Relaxed surfaces of MnCo6Ni6B (R-3)

Miller indices refer to the conventional cell with roughly a = 9.1 Å, c = 6.2 Å. A slab's termination, or an adsorbate's site, needn't be the most stable one. Unless it was free, the lattice is the bulk crystal's, which may come from another functional.

A (13-41) slab (5 B, 30 Co, 5 Mn and 30 Ni atoms, net moment 89.5 μB), relaxed in r2SCAN with the first 28 atoms held:
70
Lattice="6.6997 0 0 2.3997 10.7743 0 0 0 23.6596" pbc="T T F"
Ni 2.957 0.576 10.168
Ni 0.416 1.44 10.169
Co 4.754 2.25 10.214
Co 6.754 3.868 10.208
Co 3.826 7.133 10.206
Mn 5.75 8.839 10.242
Ni 3.316 9.578 10.184
Co 2.346 3.036 10.275
Co 4.345 4.654 10.27
Ni 1.984 5.464 10.315
Ni 6.143 6.327 10.316
Ni 8.183 8.1 10.299
Co 7.673 10.545 10.278
B 1.437 0.274 11.276
Ni 5.831 4.996 12.236
Ni 3.291 5.859 12.237
Co 4.301 0.779 12.274
Mn 6.225 2.484 12.31
Ni 3.792 3.223 12.252
Co 1.449 4.19 12.346
Co 7.629 6.669 12.282
Co 5.22 7.455 12.343
Co 2.929 8.288 12.276
Co 7.22 9.073 12.338
Ni 1.958 1.746 12.367
Ni 4.859 9.884 12.383
Ni 9.017 10.747 12.384
B 4.312 4.694 13.344
B 4.739 2.244 7.176
Mn 2.935 4.414 8.023
Ni 2.496 6.974 8.139
Ni 6.649 7.852 8.112
Ni 5.804 1.094 8.196
Ni 3.281 1.894 8.242
Ni 5.322 3.647 8.235
Ni 7.179 5.119 8.154
Co 4.306 8.555 8.228
Co 6.291 10.248 8.207
Co 1.464 0.196 8.295
Co 0.963 2.716 8.26
Co 4.878 6.126 8.326
Co 8.571 9.426 8.272
B 7.655 6.633 9.157
Ni 6.68 7.699 14.322
Ni 8.661 9.377 14.277
Co 1.419 0.283 14.416
Co 5.742 1.079 14.419
Co 3.4 1.884 14.369
Ni 5.371 3.527 14.411
Ni 2.779 4.319 14.404
Co 7.19 5.196 14.367
Ni 4.855 6.184 14.385
Mn 2.395 6.877 14.391
Co 4.343 8.611 14.437
Ni 6.195 10.247 14.355
Co 0.997 2.679 14.467
B 7.252 9.104 15.561
Co 4.783 2.308 16.336
Co 4.29 4.742 16.262
Co 6.294 6.29 16.339
Co 3.245 9.612 16.29
Ni 0.442 1.42 16.408
Ni 2.378 3.012 16.358
Ni 6.703 3.824 16.367
Co 1.889 5.423 16.388
Co 3.857 7.156 16.376
Ni 5.654 8.746 16.484
Ni 7.686 10.684 16.476
Mn 2.814 0.516 16.602
Ni 8.217 7.823 16.554

A (0001) slab (5 B, 30 Co, 5 Mn and 30 Ni atoms, net moment 89.8 μB), relaxed in r2SCAN with the first 28 atoms held:
70
Lattice="9.1327 0 0 4.5663 7.9091 0 0 0 23.638" pbc="T T F"
B 9.133 5.273 10.298
Mn 0 0 11.331
Co 2.49 0.64 11.291
Ni 4.931 1.119 11.273
Co 7.333 1.836 11.291
Ni 3.07 3.079 11.273
Ni 5.698 3.711 11.273
Co 3.876 5.433 11.291
Co 9.823 2.477 11.372
Ni 8.001 4.198 11.39
Ni 10.629 4.83 11.39
Co 6.366 6.073 11.372
Ni 8.767 6.79 11.39
Co 11.209 7.269 11.372
B 4.566 2.636 12.365
Ni 7.636 0.442 13.34
Ni 1.131 1.075 13.34
Ni 4.931 6.392 13.34
Co 8.442 2.796 13.357
Co 10.932 3.437 13.439
Co 6.643 4.632 13.439
Mn 9.133 5.273 13.398
Co 11.623 5.913 13.357
Co 7.333 7.109 13.357
Co 9.823 7.749 13.439
Ni 3.435 1.562 13.456
Ni 6.063 2.194 13.456
Ni 4.201 4.154 13.456
Mn 9.133 5.273 7.046
Ni 7.563 0.44 7.161
Ni 1.166 1.139 7.161
Ni 3.542 1.636 7.236
Ni 5.945 2.25 7.236
Ni 4.212 4.024 7.236
Ni 4.97 6.33 7.161
Co 8.405 2.793 7.278
Co 11.644 5.883 7.278
Co 7.349 7.143 7.278
Co 11.018 3.412 7.36
Co 6.578 4.571 7.36
Co 9.802 7.836 7.36
B 0 0 8.102
Co 3.807 0.165 9.245
Mn 4.566 2.636 9.237
Co 7.087 3.215 9.245
Ni 9.519 3.771 9.193
Co 2.805 4.53 9.245
Ni 7.639 5.689 9.193
Ni 10.24 6.358 9.193
Co 6.365 0.838 9.278
Ni 8.808 1.468 9.322
Co 2.109 1.978 9.278
Co 5.225 5.093 9.278
Ni 12.59 6.894 9.322
Ni 6 7.456 9.322
B 0 0 14.458
Co 3.853 0.093 15.328
Co 7.126 3.29 15.328
Co 2.72 4.526 15.328
Co 6.354 0.794 15.408
Co 2.077 2.01 15.408
Ni 9.515 3.753 15.443
Co 5.268 5.106 15.408
Ni 7.625 5.701 15.443
Ni 10.257 6.364 15.443
Ni 8.74 1.516 15.497
Ni 12.582 6.811 15.497
Ni 6.076 7.491 15.497
Mn 4.566 2.636 15.575
B 9.133 5.273 16.437

A (4-1-32) slab (6 B, 36 Co, 6 Mn and 36 Ni atoms, net moment 109.5 μB), relaxed in r2SCAN:
84
Lattice="5.6633 0 0 -1.1385 14.7202 0 0 0 23.4605" pbc="T T F"
Ni 1.545 12.614 6.578
B 1.19 2.209 6.931
Mn 0.524 9.887 7.22
Ni 1.746 0.406 7.311
Ni 2.958 2.845 7.296
Ni 0.548 3.999 7.281
Co 4 5.137 7.274
Ni 5.08 1.644 7.402
Co 1.592 6.266 7.361
Ni -0.565 7.423 7.427
Co 2.862 8.493 7.417
Co 3.567 10.9 7.38
Co -0.63 12.953 7.424
Co 2.933 14.203 7.539
B 1.75 11.789 8.219
Ni 1.159 2.237 9.021
Co 4.612 3.432 9.019
Mn 2.275 4.491 9.038
Co -0.046 5.644 9.047
Ni 3.402 6.783 8.955
Co 1.115 7.957 9.042
Co 4.487 9.158 9.05
Co 3.334 1.182 9.078
Ni -0.057 11.353 9.132
Ni 1.15 13.542 9.066
Co -1.024 14.665 9.111
Ni 2.175 10.153 9.181
Ni 3.425 12.434 9.193
Ni 5.141 1.731 10.671
Co 1.681 0.577 10.84
Co 2.826 2.769 10.849
Ni 4.002 4.967 10.846
Ni 1.583 6.21 10.809
Ni -0.474 7.39 10.807
Ni 2.783 8.561 10.838
Co 0.52 9.631 10.847
Mn 2.831 14.178 10.825
Co 0.593 3.957 10.86
B 3.4 6.764 10.883
Co 3.927 10.792 10.877
Ni 1.66 11.876 10.867
Co -0.481 13.028 10.887
B 5.088 1.72 12.577
Ni 4.485 3.517 12.614
Co 2.231 4.528 12.6
Co -0.001 5.715 12.612
Co 1.143 7.907 12.621
Mn 4.519 9.026 12.635
Co 2.167 10.177 12.574
Ni 0.026 11.329 12.593
Co 3.423 12.413 12.583
Co 1.166 13.574 12.613
Ni -1.097 14.644 12.622
Ni 3.298 1.095 12.654
Ni 1.242 2.275 12.651
Ni 3.347 6.753 12.789
Co 2.71 8.54 14.35
Ni 3.924 10.771 14.268
Ni 1.743 11.852 14.328
Ni -0.489 13.052 14.279
Co 1.709 0.528 14.418
Co 2.87 2.84 14.414
Mn 0.549 3.994 14.423
Co 3.876 5.053 14.442
Ni 1.666 6.247 14.439
Co -0.509 7.302 14.382
Ni 0.536 9.662 14.395
Co 2.862 14.047 14.411
Ni 5.085 1.701 14.506
B -0.064 11.416 15.241
Co 4.416 9.002 15.921
Ni 3.39 1.062 16.034
Co 2.316 10.252 16.037
Co 4.487 14.712 16.043
Co 1.233 2.218 16.1
Ni 3.407 6.841 16.058
Ni 1.078 8.078 16.149
Co 3.782 12.304 16.081
Co 4.487 3.348 16.187
Ni 2.277 4.486 16.179
Ni -0.133 5.64 16.164
Mn 1.162 13.318 16.24
B 1.634 6.276 16.529
Ni 0.141 10.591 16.882

A (02-21) slab (4 B, 24 Co, 4 Mn and 24 Ni atoms, net moment 72.6 μB), relaxed in r2SCAN with the first 22 atoms held:
56
Lattice="6.6997 0 0 -0.475 6.6828 0 0 0 27.2282" pbc="T T F"
Co 4.345 5.596 11.21
Ni 5.308 3.341 11.355
Ni 6.307 0.865 11.623
Co 0.054 5.246 11.916
Co 0.951 2.895 12.218
B 4.787 1.781 12.315
Co 1.924 0.667 12.412
Co 2.346 4.999 12.714
Ni 3.268 2.697 13.007
Ni 4.267 0.221 13.275
Co 4.754 4.65 13.42
Ni 5.809 2.376 13.808
Mn 0 0 13.982
Ni 0.416 4.307 14.156
Co 1.47 2.033 14.544
Ni 1.958 6.462 14.689
Ni 2.957 3.985 14.957
Co 3.879 1.684 15.25
B 1.437 4.901 15.649
Co 4.301 6.015 15.552
Co 5.274 3.787 15.746
Co 6.17 1.436 16.048
Ni 5.55 2.906 7.221
Mn 6.139 0.468 7.394
Ni 3.145 4.111 7.635
Ni 0.162 4.847 7.723
Co 1.216 2.622 8.087
Ni 1.922 0.215 8.247
Co 3.662 1.925 8.418
B 1.813 4.952 8.734
Co 4.995 4.208 9.039
Co 3.696 6.163 8.951
Co 5.835 1.871 9.413
Ni 6.197 6.215 9.656
Ni 0.514 3.938 9.997
Co 1.46 1.552 10.182
Mn 2.927 3.602 10.413
Ni 1.884 5.936 10.49
Ni 3.803 1.169 10.78
Ni -0.071 5.834 16.343
Ni 0.875 3.36 16.602
Co 1.844 1.105 16.812
Ni 2.468 5.503 17.134
Mn 3.301 3.089 17.321
Ni 4.315 0.757 17.542
Co 4.815 5.105 17.778
Ni 5.757 2.772 18.009
Ni -0.001 0.365 18.392
Co 0.505 4.76 18.589
Co 1.309 2.392 18.882
Co 2.349 0.174 18.976
Co 2.743 4.434 19.321
B 5.507 1.479 19.404
Ni 3.687 2.119 19.534
Ni 4.159 6.418 19.704
Co 5.062 4.086 19.823

A (11-20) slab (3 B, 18 Co, 3 Mn and 18 Ni atoms, net moment 54 μB), relaxed in r2SCAN with the first 16 atoms held:
42
Lattice="5.6633 0 0 2.2624 5.7723 0 0 0 27.6138" pbc="T T F"
Ni 5.696 4.364 11.341
Ni 2.818 1.178 11.706
Co 2.268 3.594 12.009
Co 5.082 0.272 12.286
Co 4.544 2.614 12.7
Co 3.957 5.064 12.977
Ni 1.145 1.708 13.28
Ni 6.192 4.295 13.645
Co 3.343 0.866 14.086
Ni 2.942 3.349 14.411
Mn 0 0 14.776
B 1.131 2.886 14.776
Ni 4.984 2.424 15.141
Co 4.583 4.907 15.467
Ni 1.734 1.478 15.907
Ni 6.781 4.064 16.273
Ni 6.767 4.102 7.176
Co 4 0.713 7.673
Co 3.239 3.107 7.802
Co 2.742 5.495 8.188
Co 5.617 2.284 8.412
Ni 4.983 4.627 8.588
Ni 2.108 1.368 9.025
Co 1.608 3.782 9.494
Ni 4.674 0.518 9.932
B 5.128 5.762 10.145
Mn 3.923 2.897 10.191
Ni 3.32 5.323 10.597
Co 6.31 2.044 10.92
Co 3.961 0.663 16.526
Co 3.418 3.117 16.87
Co 2.904 5.474 17.213
Co 5.645 2.128 17.584
Ni 5.097 4.592 17.926
Ni 2.341 1.274 18.198
Co 1.721 3.656 18.565
Ni 4.602 0.302 18.909
Mn 3.92 2.675 19.53
Ni 3.371 5.177 19.554
B 2.838 0.235 19.731
Co 6.368 1.86 19.79
Ni 5.776 4.231 20.201

A (10-10) slab (4 B, 24 Co, 4 Mn and 24 Ni atoms, net moment 72.8 μB), relaxed in r2SCAN:
56
Lattice="6.1998 0 0 0 9.1327 0 0 0 24.4275" pbc="T T F"
Ni 4.081 4.304 7.286
Ni 2.125 8.131 7.393
Co 6.075 2.936 7.612
B 0.691 0.233 7.786
Co 4.047 6.651 7.825
Mn 4.207 0.186 8.017
Ni 2.034 1.629 7.973
Co 6.125 5.292 8.258
Co 1.953 4.042 8.389
Ni 6.12 7.795 8.636
Co 4.061 2.561 8.932
Co 1.959 6.405 9.029
Ni 6.155 1.167 9.279
Ni 3.98 4.989 9.495
Ni 2.005 8.894 9.602
Ni 0.019 3.45 9.905
Co 3.992 7.514 10.057
Co 2.076 2.163 10.315
Ni 6.134 6.221 10.49
Co 4.141 0.742 10.609
Mn 1.955 4.645 10.915
B 5.18 4.644 10.963
Co 6.169 8.554 11.011
Ni 4.071 3.139 11.392
Co 2.002 7.133 11.476
Co 0.024 1.765 11.701
Ni 2.054 0.395 11.938
Ni 3.99 5.711 11.99
Ni 4.276 7.988 12.438
Ni 0.012 4.172 12.49
Co 2.043 2.801 12.727
Ni 4.195 1.428 13.035
Co 0.065 6.566 12.951
Co 2.098 5.145 13.416
Mn 0.112 9.054 13.512
B 3.086 9.055 13.464
Co 4.125 3.824 13.819
Ni 2.132 7.478 13.937
Co 6.19 2.403 14.112
Co 4.274 6.185 14.371
Ni 2.048 1.116 14.522
Ni 0.061 4.805 14.826
Ni 4.286 8.71 14.932
Ni 2.111 3.4 15.148
Co 0.107 7.294 15.398
Co 4.205 2.006 15.496
Ni 2.147 5.904 15.791
Co 0.113 0.525 16.038
Co 2.141 8.407 16.169
Mn 4.059 4.38 16.411
Ni 0.032 2.938 16.454
B 1.376 4.333 16.641
Co 4.22 7.048 16.603
Co 2.192 1.63 16.816
Ni 6.142 5.568 17.034
Ni 4.185 0.262 17.141
